Relaxed structures: GeSb6S10

Biaxial strain was applied to GeSb6S10 in the (0001) plane. Positive strain is tensile. Indices refer to the conventional cell of the ordered crystal (R-3m). The atoms and the rest of the lattice relaxed, so that the only stress is the imposed one.

GeSb6S10 (R-3m), relaxed in r2SCAN+rVV10 (VASP):
{"group": "R-3m", "cell": {"a": 3.877, "c": 93.022}, "sites": [["Ge", "3a", 0, 0, 0], ["S", "6c", 0, 0, 0.0513], ["S", "6c", 0, 0, 0.1166], ["S", "6c", 0, 0, 0.1818], ["S", "6c", 0, 0, 0.3497], ["S", "6c", 0, 0, 0.4151], ["Sb", "6c", 0, 0, 0.2361], ["Sb", "6c", 0, 0, 0.2974], ["Sb", "6c", 0, 0, 0.4694]]}

GeSb6S10 (R-3m), relaxed in rev-vdW-DF2 (VASP):
{"group": "R-3m", "cell": {"a": 3.898, "c": 92.129}, "sites": [["Ge", "3a", 0, 0, 0], ["S", "6c", 0, 0, 0.0522], ["S", "6c", 0, 0, 0.1167], ["S", "6c", 0, 0, 0.1811], ["S", "6c", 0, 0, 0.35], ["S", "6c", 0, 0, 0.4146], ["Sb", "6c", 0, 0, 0.2363], ["Sb", "6c", 0, 0, 0.2968], ["Sb", "6c", 0, 0, 0.4698]]}

GeSb6S10 (R-3m), -3% biaxial strain in the (0001) plane, relaxed in r2SCAN+rVV10 (VASP):
{"group": "R-3m", "cell": {"a": 3.761, "c": 95.605}, "sites": [["Ge", "3a", 0, 0, 0], ["S", "6c", 0, 0, 0.0513], ["S", "6c", 0, 0, 0.1166], ["S", "6c", 0, 0, 0.1817], ["S", "6c", 0, 0, 0.3495], ["S", "6c", 0, 0, 0.415], ["Sb", "6c", 0, 0, 0.2361], ["Sb", "6c", 0, 0, 0.2975], ["Sb", "6c", 0, 0, 0.4693]]}

GeSb6S10 (R-3m), -3% biaxial strain in the (0001) plane, relaxed in rev-vdW-DF2 (VASP):
{"group": "R-3m", "cell": {"a": 3.781, "c": 94.854}, "sites": [["Ge", "3a", 0, 0, 0], ["S", "6c", 0, 0, 0.0521], ["S", "6c", 0, 0, 0.1167], ["S", "6c", 0, 0, 0.1811], ["S", "6c", 0, 0, 0.3498], ["S", "6c", 0, 0, 0.4145], ["Sb", "6c", 0, 0, 0.2362], ["Sb", "6c", 0, 0, 0.297], ["Sb", "6c", 0, 0, 0.4696]]}

GeSb6S10 (R-3m), -1.5% biaxial strain in the (0001) plane, relaxed in r2SCAN+rVV10 (VASP):
{"group": "R-3m", "cell": {"a": 3.819, "c": 94.294}, "sites": [["Ge", "3a", 0, 0, 0], ["S", "6c", 0, 0, 0.0513], ["S", "6c", 0, 0, 0.1166], ["S", "6c", 0, 0, 0.1818], ["S", "6c", 0, 0, 0.3496], ["S", "6c", 0, 0, 0.415], ["Sb", "6c", 0, 0, 0.2361], ["Sb", "6c", 0, 0, 0.2974], ["Sb", "6c", 0, 0, 0.4694]]}

GeSb6S10 (R-3m), -1.5% biaxial strain in the (0001) plane, relaxed in rev-vdW-DF2 (VASP):
{"group": "R-3m", "cell": {"a": 3.84, "c": 93.517}, "sites": [["Ge", "3a", 0, 0, 0], ["S", "6c", 0, 0, 0.0521], ["S", "6c", 0, 0, 0.1167], ["S", "6c", 0, 0, 0.1811], ["S", "6c", 0, 0, 0.3499], ["S", "6c", 0, 0, 0.4146], ["Sb", "6c", 0, 0, 0.2362], ["Sb", "6c", 0, 0, 0.2969], ["Sb", "6c", 0, 0, 0.4697]]}

GeSb6S10 (R-3m), +1.5% biaxial strain in the (0001) plane, relaxed in r2SCAN+rVV10 (VASP):
{"group": "R-3m", "cell": {"a": 3.935, "c": 91.675}, "sites": [["Ge", "3a", 0, 0, 0], ["S", "6c", 0, 0, 0.0513], ["S", "6c", 0, 0, 0.1166], ["S", "6c", 0, 0, 0.1818], ["S", "6c", 0, 0, 0.3497], ["S", "6c", 0, 0, 0.4151], ["Sb", "6c", 0, 0, 0.2362], ["Sb", "6c", 0, 0, 0.2972], ["Sb", "6c", 0, 0, 0.4695]]}

GeSb6S10 (R-3m), +1.5% biaxial strain in the (0001) plane, relaxed in rev-vdW-DF2 (VASP):
{"group": "R-3m", "cell": {"a": 3.957, "c": 90.7}, "sites": [["Ge", "3a", 0, 0, 0], ["S", "6c", 0, 0, 0.0523], ["S", "6c", 0, 0, 0.1168], ["S", "6c", 0, 0, 0.1811], ["S", "6c", 0, 0, 0.35], ["S", "6c", 0, 0, 0.4146], ["Sb", "6c", 0, 0, 0.2363], ["Sb", "6c", 0, 0, 0.2967], ["Sb", "6c", 0, 0, 0.4699]]}

GeSb6S10 (R-3m), +3% biaxial strain in the (0001) plane, relaxed in r2SCAN+rVV10 (VASP):
{"group": "R-3m", "cell": {"a": 3.993, "c": 90.284}, "sites": [["Ge", "3a", 0, 0, 0], ["S", "6c", 0, 0, 0.0513], ["S", "6c", 0, 0, 0.1167], ["S", "6c", 0, 0, 0.1818], ["S", "6c", 0, 0, 0.3498], ["S", "6c", 0, 0, 0.4152], ["Sb", "6c", 0, 0, 0.2362], ["Sb", "6c", 0, 0, 0.2971], ["Sb", "6c", 0, 0, 0.4695]]}

GeSb6S10 (R-3m), +3% biaxial strain in the (0001) plane, relaxed in rev-vdW-DF2 (VASP):
{"group": "R-3m", "cell": {"a": 4.015, "c": 89.222}, "sites": [["Ge", "3a", 0, 0, 0], ["S", "6c", 0, 0, 0.0523], ["S", "6c", 0, 0, 0.1168], ["S", "6c", 0, 0, 0.181], ["S", "6c", 0, 0, 0.3501], ["S", "6c", 0, 0, 0.4146], ["Sb", "6c", 0, 0, 0.2363], ["Sb", "6c", 0, 0, 0.2965], ["Sb", "6c", 0, 0, 0.4699]]}

GeSb6S10 (R-3m), +3% biaxial strain in the (0001) plane, other dimensions held, relaxed in r2SCAN+rVV10 (VASP):
{"group": "R-3m", "cell": {"a": 3.993, "c": 92.995}, "sites": [["Ge", "3a", 0, 0, 0], ["S", "6c", 0, 0, 0.0502], ["S", "6c", 0, 0, 0.1166], ["S", "6c", 0, 0, 0.1827], ["S", "6c", 0, 0, 0.3494], ["S", "6c", 0, 0, 0.4159], ["Sb", "6c", 0, 0, 0.2358], ["Sb", "6c", 0, 0, 0.2979], ["Sb", "6c", 0, 0, 0.4691]]}

GeSb6S10 (R-3m), +3% biaxial strain in the (0001) plane, other dimensions held, relaxed in rev-vdW-DF2 (VASP):
{"group": "R-3m", "cell": {"a": 4.015, "c": 92.131}, "sites": [["Ge", "3a", 0, 0, 0], ["S", "6c", 0, 0, 0.0511], ["S", "6c", 0, 0, 0.1167], ["S", "6c", 0, 0, 0.182], ["S", "6c", 0, 0, 0.3497], ["S", "6c", 0, 0, 0.4154], ["Sb", "6c", 0, 0, 0.236], ["Sb", "6c", 0, 0, 0.2973], ["Sb", "6c", 0, 0, 0.4694]]}
